Relaxed structures: Co(0001) on CaSnO3(001) (orthorhombic perovskite structure)

The metal film is strained to fit the substrate, and the learned potential PET-MAD placed it. DFT then relaxed the substrate's upper half and the film's two nearest planes, with the rest of the film rigid.

The interface (24 Ca, 96 Co, 72 O and 24 Sn atoms), relaxed in r2SCAN+rVV10:
216
Lattice="0 7.8699 0 -17.0109 0 0 0 0 28.501" pbc="T T F"
O -12.305 0.076 5.5
O -6.635 0.076 5.5
O -0.965 0.076 5.5
O -12.305 3.852 5.5
O -6.635 3.852 5.5
O -0.964 3.852 5.5
O -14.474 5.899 5.723
O -8.803 5.899 5.723
O -3.133 5.899 5.723
Ca -16.866 5.899 5.983
Ca -11.196 5.899 5.983
Ca -5.526 5.899 5.983
Ca -16.891 1.964 6.239
Ca -11.221 1.964 6.239
Ca -5.551 1.964 6.239
Sn -14.003 4.014 6.45
Sn -8.333 4.014 6.45
Sn -2.663 4.014 6.45
O -14.5 1.964 6.548
O -8.83 1.964 6.548
O -3.159 1.964 6.548
Sn -14.003 7.784 6.45
Sn -8.333 7.784 6.45
Sn -2.663 7.784 6.45
O -15.825 4.285 7.424
O -10.155 4.285 7.424
O -4.485 4.285 7.424
O -15.825 7.514 7.425
O -10.155 7.514 7.425
O -4.485 7.514 7.425
O -13.132 4.288 8.237
O -7.462 4.288 8.237
O -1.792 4.288 8.237
O -13.133 7.513 8.238
O -7.462 7.513 8.238
O -1.792 7.513 8.238
O -11.593 1.965 8.521
O -5.923 1.965 8.521
O -0.253 1.965 8.521
Sn -16.993 0.006 9.113
Sn -11.323 0.006 9.113
Sn -5.653 0.006 9.113
Sn -16.994 3.926 9.112
Sn -11.323 3.926 9.112
Sn -5.653 3.926 9.112
Ca -13.903 1.966 9.19
Ca -8.233 1.966 9.19
Ca -2.563 1.966 9.19
Ca -14.492 5.899 9.153
Ca -8.822 5.899 9.153
Ca -3.151 5.899 9.153
O -16.776 5.901 9.661
O -11.106 5.901 9.661
O -5.436 5.901 9.661
O -15.314 0.428 10.229
O -9.643 0.428 10.229
O -3.973 0.428 10.229
O -15.314 3.507 10.229
O -9.643 3.507 10.229
O -3.973 3.507 10.229
O -12.422 0.405 10.84
O -6.762 0.421 10.817
O -1.096 0.438 10.803
O -12.441 3.511 10.816
O -6.791 3.499 10.8
O -1.087 3.519 10.824
O -2.59 5.902 11.349
O -13.931 5.906 11.371
O -8.305 5.904 11.367
Ca -16.681 1.964 11.784
Ca -11.011 1.98 11.779
Ca -5.342 1.987 11.78
Sn -14.126 0.004 11.895
Sn -8.455 0.007 11.897
Sn -14.13 3.938 11.893
Sn -8.467 3.933 11.892
Sn -2.797 3.926 11.882
Sn -2.78 7.864 11.871
Ca -11.55 5.912 12.023
Ca -5.9 5.939 11.999
Ca -0.234 5.878 11.999
O -14.368 1.968 12.408
O -8.721 1.964 12.406
O -3.02 1.962 12.4
O -4.513 4.334 12.916
O -15.792 7.445 13.022
O -15.781 4.311 13.123
O -10.116 4.355 13.119
O -10.08 7.478 13.152
O -4.375 7.488 13.152
O -12.953 4.394 13.54
O -1.593 4.41 13.507
O -7.208 7.364 13.466
O -1.59 7.433 13.516
O -7.311 4.315 13.554
O -12.95 7.455 13.597
O -6.006 1.946 13.967
O -11.54 1.999 13.968
O -0.225 1.952 14.007
Ca -14.434 5.904 14.496
Ca -8.687 5.901 14.497
Ca -3.088 5.856 14.485
Ca -2.571 1.712 14.567
Ca -13.905 2.045 14.581
Ca -8.292 2.057 14.591
Sn -16.952 0.046 14.702
Sn -5.595 3.819 14.65
Sn -5.699 0.018 14.767
Sn -11.336 0.107 14.776
Sn -11.339 3.914 14.79
Sn -0.062 3.889 14.751
O -5.362 5.777 15.174
O -16.685 5.946 15.248
O -3.697 3.48 15.389
O -10.896 5.952 15.388
O -15.085 0.368 15.697
O -8.361 0.025 15.919
O -14.632 3.832 15.927
O -9.087 3.809 15.904
O -2.853 7.788 16.044
Co -1.244 0.017 17.189
Co -9.861 0.085 17.163
Co -11.904 1.268 17.231
Co -16.174 3.804 17.192
Co -3.334 3.821 17.196
Co -7.551 3.901 17.203
Co -9.861 5.206 17.212
Co -5.619 5.364 17.162
Co -16.223 6.408 17.196
Co -11.925 6.414 17.218
Co -13.931 7.81 17.241
Co -16.116 1.165 17.283
Co -7.659 1.208 17.343
Co -5.604 2.534 17.288
Co -9.783 2.647 17.341
Co -11.947 3.756 17.322
Co -14.021 5.082 17.329
Co -7.719 6.638 17.325
Co -5.546 0.025 17.36
Co -3.445 1.252 17.38
Co -14.064 2.631 17.394
Co -1.189 2.585 17.379
Co -1.273 5.142 17.364
Co -3.419 6.516 17.389
Co -4.994 3.933 19.094
Co -9.265 1.236 19.199
Co -0.735 1.227 19.226
Co -13.498 1.257 19.217
Co -11.351 2.538 19.24
Co -15.653 2.564 19.204
Co -7.126 2.581 19.205
Co -2.849 2.597 19.221
Co -15.629 5.177 19.161
Co -11.366 5.16 19.174
Co -7.141 5.222 19.189
Co -2.858 5.175 19.23
Co -13.517 6.484 19.218
Co -9.267 6.53 19.153
Co -4.984 6.495 19.211
Co -0.718 6.533 19.162
Co -15.617 7.79 19.214
Co -11.414 7.78 19.16
Co -4.969 1.288 19.258
Co -13.473 3.875 19.282
Co -9.239 3.899 19.264
Co -0.727 3.889 19.268
Co -7.087 7.826 19.261
Co -2.845 7.821 19.259
Co -16.069 1.259 21.204
Co -11.817 1.259 21.204
Co -7.564 1.259 21.204
Co -3.311 1.259 21.204
Co -13.943 2.57 21.204
Co -9.69 2.57 21.204
Co -5.438 2.57 21.204
Co -1.185 2.57 21.204
Co -16.069 3.882 21.204
Co -11.817 3.882 21.204
Co -7.564 3.882 21.204
Co -3.311 3.882 21.204
Co -13.943 5.194 21.204
Co -9.69 5.194 21.204
Co -5.438 5.194 21.204
Co -1.185 5.194 21.204
Co -16.069 6.505 21.204
Co -11.817 6.505 21.204
Co -7.564 6.505 21.204
Co -3.311 6.505 21.204
Co -13.943 7.817 21.204
Co -9.69 7.817 21.204
Co -5.438 7.817 21.204
Co -1.185 7.817 21.204
Co -13.234 1.259 23.208
Co -8.982 1.259 23.208
Co -4.729 1.259 23.208
Co -0.476 1.259 23.208
Co -15.361 2.57 23.208
Co -11.108 2.57 23.208
Co -6.855 2.57 23.208
Co -2.603 2.57 23.208
Co -13.234 3.882 23.208
Co -8.982 3.882 23.208
Co -4.729 3.882 23.208
Co -0.476 3.882 23.208
Co -15.361 5.194 23.208
Co -11.108 5.194 23.208
Co -6.855 5.194 23.208
Co -2.603 5.194 23.208
Co -13.234 6.505 23.208
Co -8.982 6.505 23.208
Co -4.729 6.505 23.208
Co -0.476 6.505 23.208
Co -15.361 7.817 23.208
Co -11.108 7.817 23.208
Co -6.855 7.817 23.208
Co -2.603 7.817 23.208

The substrate's slab alone (24 Ca, 72 O and 24 Sn atoms), relaxed in r2SCAN+rVV10:
120
Lattice="0 7.8699 0 -17.0109 0 0 0 0 28.501" pbc="T T F"
O -12.305 0.076 5.5
O -6.635 0.076 5.5
O -0.965 0.076 5.5
O -12.305 3.852 5.5
O -6.635 3.852 5.5
O -0.964 3.852 5.5
O -14.474 5.899 5.722
O -8.803 5.899 5.722
O -3.133 5.899 5.722
Ca -16.866 5.899 5.983
Ca -11.196 5.899 5.983
Ca -5.526 5.899 5.983
Ca -16.891 1.964 6.239
Ca -11.221 1.964 6.239
Ca -5.551 1.964 6.239
Sn -14.003 4.014 6.45
Sn -8.333 4.014 6.45
Sn -2.663 4.014 6.45
O -14.5 1.964 6.548
O -8.83 1.964 6.548
O -3.159 1.964 6.548
Sn -14.003 7.784 6.45
Sn -8.333 7.784 6.45
Sn -2.663 7.784 6.45
O -15.825 4.285 7.424
O -10.155 4.285 7.424
O -4.485 4.285 7.424
O -15.825 7.514 7.425
O -10.155 7.514 7.425
O -4.485 7.514 7.425
O -13.132 4.288 8.237
O -7.462 4.288 8.237
O -1.792 4.288 8.237
O -13.133 7.513 8.238
O -7.462 7.513 8.238
O -1.792 7.513 8.238
O -11.593 1.965 8.521
O -5.923 1.965 8.521
O -0.253 1.965 8.521
Sn -16.993 0.006 9.113
Sn -11.323 0.006 9.113
Sn -5.653 0.006 9.113
Sn -16.994 3.926 9.112
Sn -11.323 3.926 9.112
Sn -5.653 3.926 9.112
Ca -13.903 1.966 9.19
Ca -8.233 1.966 9.19
Ca -2.563 1.966 9.19
Ca -14.492 5.899 9.153
Ca -8.822 5.899 9.153
Ca -3.151 5.899 9.153
O -16.776 5.901 9.661
O -11.106 5.901 9.661
O -5.436 5.901 9.661
O -15.314 0.428 10.229
O -9.643 0.428 10.229
O -3.973 0.428 10.229
O -15.314 3.507 10.229
O -9.643 3.507 10.229
O -3.973 3.507 10.229
O -12.472 0.444 10.845
O -6.796 0.436 10.785
O -1.137 0.436 10.824
O -6.813 3.455 10.804
O -1.103 3.522 10.824
O -12.462 3.52 10.863
O -8.338 5.877 11.339
O -2.591 5.93 11.349
O -13.894 5.882 11.379
Ca -16.763 1.957 11.839
Ca -10.961 2.001 11.776
Ca -11.592 5.873 11.848
Sn -14.175 0.005 11.915
Sn -2.852 0.015 11.948
Ca -5.378 1.933 11.88
Sn -14.154 3.922 11.932
Sn -8.435 3.928 11.949
Sn -2.817 3.951 11.908
Ca -0.331 5.91 11.911
Sn -8.457 7.864 11.905
Ca -5.95 6.027 11.95
O -8.716 1.951 12.528
O -3.043 2.002 12.484
O -14.382 1.979 12.57
O -10.31 4.216 12.802
O -4.604 4.371 12.753
O -15.977 7.554 12.789
O -10.309 7.611 12.816
O -15.855 4.384 12.905
O -4.57 7.541 12.986
O -7.29 7.322 13.418
O -1.617 4.479 13.524
O -13.103 7.294 13.608
O -7.368 4.243 13.683
O -1.696 7.548 13.671
O -12.939 4.29 13.915
O -5.833 2.016 14.247
O -0.435 2.014 14.374
Sn -11.389 7.794 14.438
Sn -5.421 3.978 14.527
Sn -16.89 0.018 14.558
O -11.643 1.867 14.643
Sn -16.964 4.012 14.581
Sn -11.061 4.078 14.639
Ca -2.875 1.816 14.801
Ca -8.132 2.07 14.817
Ca -14.095 2.107 14.896
Ca -3.02 5.997 14.943
Sn -5.726 7.842 14.863
Ca -14.536 5.878 14.985
O -17.006 5.961 15.23
Ca -8.166 5.968 15.19
O -5.795 5.784 15.27
O -10.873 6.133 15.325
O -15.189 0.227 15.508
O -3.7 3.802 15.457
O -15.324 3.795 15.638
O -3.933 0.081 15.689
O -9.475 3.756 15.667
O -7.433 0.217 15.9

The strained film alone (96 Co atoms), relaxed in r2SCAN+rVV10:
96
Lattice="0 7.8699 0 -17.0109 0 0 0 0 28.501" pbc="T T F"
Co -16.217 1.252 17.316
Co -11.958 1.258 17.318
Co -7.712 1.256 17.319
Co -3.462 1.258 17.319
Co -14.092 2.566 17.315
Co -9.836 2.579 17.317
Co -5.588 2.567 17.321
Co -1.327 2.574 17.319
Co -16.208 3.888 17.312
Co -11.965 3.877 17.32
Co -7.715 3.887 17.32
Co -3.451 3.89 17.325
Co -14.086 5.191 17.318
Co -9.836 5.187 17.321
Co -5.587 5.191 17.325
Co -1.337 5.2 17.317
Co -16.227 6.506 17.321
Co -11.962 6.514 17.32
Co -7.71 6.5 17.319
Co -3.458 6.497 17.316
Co -14.083 7.83 17.322
Co -9.834 7.819 17.324
Co -5.588 7.817 17.322
Co -1.329 7.809 17.32
Co -13.506 1.265 19.211
Co -9.255 1.266 19.205
Co -5.001 1.262 19.206
Co -0.75 1.26 19.205
Co -15.639 2.567 19.198
Co -11.379 2.568 19.206
Co -7.127 2.572 19.204
Co -2.871 2.564 19.205
Co -13.512 3.88 19.204
Co -9.259 3.873 19.212
Co -5.002 3.88 19.212
Co -0.754 3.885 19.211
Co -15.631 5.193 19.204
Co -11.381 5.199 19.204
Co -7.128 5.194 19.208
Co -2.875 5.197 19.207
Co -13.505 6.502 19.205
Co -9.252 6.505 19.206
Co -5 6.501 19.206
Co -0.747 6.5 19.211
Co -15.635 7.823 19.21
Co -11.382 7.816 19.207
Co -7.132 7.815 19.205
Co -2.882 7.816 19.206
Co -16.069 1.259 21.204
Co -11.817 1.259 21.204
Co -7.564 1.259 21.204
Co -3.311 1.259 21.204
Co -13.943 2.57 21.204
Co -9.69 2.57 21.204
Co -5.438 2.57 21.204
Co -1.185 2.57 21.204
Co -16.069 3.882 21.204
Co -11.817 3.882 21.204
Co -7.564 3.882 21.204
Co -3.311 3.882 21.204
Co -13.943 5.194 21.204
Co -9.69 5.194 21.204
Co -5.438 5.194 21.204
Co -1.185 5.194 21.204
Co -16.069 6.505 21.204
Co -11.817 6.505 21.204
Co -7.564 6.505 21.204
Co -3.311 6.505 21.204
Co -13.943 7.817 21.204
Co -9.69 7.817 21.204
Co -5.438 7.817 21.204
Co -1.185 7.817 21.204
Co -13.234 1.259 23.208
Co -8.982 1.259 23.208
Co -4.729 1.259 23.208
Co -0.476 1.259 23.208
Co -15.361 2.57 23.208
Co -11.108 2.57 23.208
Co -6.855 2.57 23.208
Co -2.603 2.57 23.208
Co -13.234 3.882 23.208
Co -8.982 3.882 23.208
Co -4.729 3.882 23.208
Co -0.476 3.882 23.208
Co -15.361 5.194 23.208
Co -11.108 5.194 23.208
Co -6.855 5.194 23.208
Co -2.603 5.194 23.208
Co -13.234 6.505 23.208
Co -8.982 6.505 23.208
Co -4.729 6.505 23.208
Co -0.476 6.505 23.208
Co -15.361 7.817 23.208
Co -11.108 7.817 23.208
Co -6.855 7.817 23.208
Co -2.603 7.817 23.208

The substrate's slab alone (24 Ca, 72 O and 24 Sn atoms), relaxed in r2SCAN+rVV10:
120
Lattice="0 7.8699 0 -17.0109 0 0 0 0 28.501" pbc="T T F"
O -12.305 0.076 5.5
O -6.635 0.076 5.5
O -0.965 0.076 5.5
O -12.305 3.852 5.5
O -6.635 3.852 5.5
O -0.964 3.852 5.5
O -14.474 5.899 5.722
O -8.803 5.899 5.722
O -3.133 5.899 5.722
Ca -16.866 5.899 5.983
Ca -11.196 5.899 5.983
Ca -5.526 5.899 5.983
Ca -16.891 1.964 6.239
Ca -11.221 1.964 6.239
Ca -5.551 1.964 6.239
Sn -14.003 4.014 6.45
Sn -8.333 4.014 6.45
Sn -2.663 4.014 6.45
O -14.5 1.964 6.548
O -8.83 1.964 6.548
O -3.159 1.964 6.548
Sn -14.003 7.784 6.45
Sn -8.333 7.784 6.45
Sn -2.663 7.784 6.45
O -15.825 4.285 7.424
O -10.155 4.285 7.424
O -4.485 4.285 7.424
O -15.825 7.514 7.425
O -10.155 7.514 7.425
O -4.485 7.514 7.425
O -13.132 4.288 8.237
O -7.462 4.288 8.237
O -1.792 4.288 8.237
O -13.133 7.513 8.238
O -7.462 7.513 8.238
O -1.792 7.513 8.238
O -11.593 1.965 8.521
O -5.923 1.965 8.521
O -0.253 1.965 8.521
Sn -16.993 0.006 9.113
Sn -11.323 0.006 9.113
Sn -5.653 0.006 9.113
Sn -16.994 3.926 9.112
Sn -11.323 3.926 9.112
Sn -5.653 3.926 9.112
Ca -13.903 1.966 9.19
Ca -8.233 1.966 9.19
Ca -2.563 1.966 9.19
Ca -14.492 5.899 9.153
Ca -8.822 5.899 9.153
Ca -3.151 5.899 9.153
O -16.776 5.901 9.661
O -11.106 5.901 9.661
O -5.436 5.901 9.661
O -15.314 0.428 10.229
O -9.643 0.428 10.229
O -3.973 0.428 10.229
O -15.314 3.507 10.229
O -9.643 3.507 10.229
O -3.973 3.507 10.229
O -12.478 0.441 10.815
O -6.808 0.441 10.815
O -1.137 0.441 10.815
O -12.478 3.491 10.815
O -6.808 3.491 10.815
O -1.137 3.491 10.815
O -13.934 5.901 11.375
O -8.264 5.901 11.375
O -2.594 5.901 11.375
Ca -16.732 1.966 11.85
Ca -11.062 1.966 11.85
Ca -5.392 1.966 11.85
Sn -14.154 0.008 11.928
Sn -8.483 0.008 11.928
Sn -2.813 0.008 11.928
Sn -14.154 3.925 11.928
Sn -8.483 3.925 11.928
Sn -2.813 3.925 11.928
Ca -11.651 5.901 11.89
Ca -5.981 5.901 11.89
Ca -0.311 5.901 11.89
O -14.428 1.966 12.524
O -8.758 1.966 12.524
O -3.088 1.966 12.524
O -15.962 4.291 12.804
O -10.291 4.291 12.804
O -4.621 4.291 12.804
O -15.962 7.511 12.804
O -10.292 7.511 12.804
O -4.621 7.511 12.804
O -12.983 4.288 13.614
O -7.313 4.288 13.614
O -1.643 4.288 13.614
O -12.984 7.514 13.615
O -7.313 7.514 13.615
O -1.643 7.514 13.615
O -11.662 1.966 14.498
O -5.992 1.966 14.498
O -0.322 1.966 14.498
Sn -16.833 4.016 14.591
Sn -11.162 4.016 14.591
Sn -5.492 4.016 14.591
Sn -16.833 7.786 14.591
Sn -11.162 7.786 14.591
Sn -5.492 7.786 14.591
Ca -14.05 1.966 14.803
Ca -8.38 1.966 14.803
Ca -2.71 1.966 14.803
Ca -14.025 5.901 15.055
Ca -8.355 5.901 15.055
Ca -2.685 5.901 15.055
O -11.633 5.901 15.319
O -5.963 5.901 15.319
O -0.292 5.901 15.319
O -15.133 0.078 15.54
O -9.463 0.078 15.54
O -3.793 0.078 15.54
O -15.133 3.855 15.54
O -9.463 3.855 15.54
O -3.792 3.855 15.54

The strained film alone (96 Co atoms), relaxed in r2SCAN+rVV10:
96
Lattice="0 7.8699 0 -17.0109 0 0 0 0 28.501" pbc="T T F"
Co -14.507 0.323 17.914
Co -10.254 0.322 17.914
Co -6.001 0.323 17.915
Co -1.748 0.323 17.914
Co -16.633 1.633 17.915
Co -12.38 1.632 17.914
Co -8.128 1.632 17.914
Co -3.875 1.633 17.914
Co -14.506 2.945 17.914
Co -10.254 2.945 17.914
Co -6.001 2.945 17.914
Co -1.748 2.944 17.914
Co -16.633 4.258 17.914
Co -12.38 4.257 17.915
Co -8.128 4.257 17.914
Co -3.875 4.258 17.914
Co -14.507 5.567 17.915
Co -10.254 5.568 17.914
Co -6.001 5.567 17.914
Co -1.749 5.567 17.915
Co -16.633 6.879 17.914
Co -12.38 6.881 17.914
Co -8.127 6.88 17.914
Co -3.875 6.879 17.914
Co -16.061 0.322 19.802
Co -11.808 0.322 19.802
Co -7.556 0.322 19.802
Co -3.303 0.322 19.802
Co -13.935 1.633 19.802
Co -9.682 1.634 19.802
Co -5.429 1.634 19.802
Co -1.177 1.634 19.802
Co -16.061 2.945 19.802
Co -11.808 2.945 19.802
Co -7.556 2.945 19.802
Co -3.303 2.945 19.802
Co -13.934 4.257 19.802
Co -9.682 4.257 19.802
Co -5.429 4.257 19.802
Co -1.177 4.256 19.802
Co -16.061 5.569 19.802
Co -11.809 5.569 19.802
Co -7.556 5.569 19.802
Co -3.303 5.569 19.802
Co -13.935 6.88 19.802
Co -9.682 6.88 19.802
Co -5.429 6.88 19.802
Co -1.177 6.88 19.802
Co -14.457 0.322 21.808
Co -10.204 0.322 21.808
Co -5.951 0.322 21.808
Co -1.699 0.322 21.808
Co -16.583 1.634 21.808
Co -12.331 1.634 21.808
Co -8.078 1.634 21.808
Co -3.825 1.634 21.808
Co -14.457 2.946 21.808
Co -10.204 2.946 21.808
Co -5.951 2.946 21.808
Co -1.699 2.946 21.808
Co -16.583 4.257 21.808
Co -12.331 4.257 21.808
Co -8.078 4.257 21.808
Co -3.825 4.257 21.808
Co -14.457 5.569 21.808
Co -10.204 5.569 21.808
Co -5.951 5.569 21.808
Co -1.699 5.569 21.808
Co -16.583 6.881 21.808
Co -12.331 6.881 21.808
Co -8.078 6.881 21.808
Co -3.825 6.881 21.808
Co -15.874 0.322 23.811
Co -11.622 0.322 23.811
Co -7.369 0.322 23.811
Co -3.116 0.322 23.811
Co -13.748 1.634 23.811
Co -9.495 1.634 23.811
Co -5.243 1.634 23.811
Co -0.99 1.634 23.811
Co -15.874 2.946 23.811
Co -11.622 2.946 23.811
Co -7.369 2.946 23.811
Co -3.116 2.946 23.811
Co -13.748 4.257 23.811
Co -9.495 4.257 23.811
Co -5.243 4.257 23.811
Co -0.99 4.257 23.811
Co -15.874 5.569 23.811
Co -11.622 5.569 23.811
Co -7.369 5.569 23.811
Co -3.116 5.569 23.811
Co -13.748 6.881 23.811
Co -9.495 6.881 23.811
Co -5.243 6.881 23.811
Co -0.99 6.881 23.811
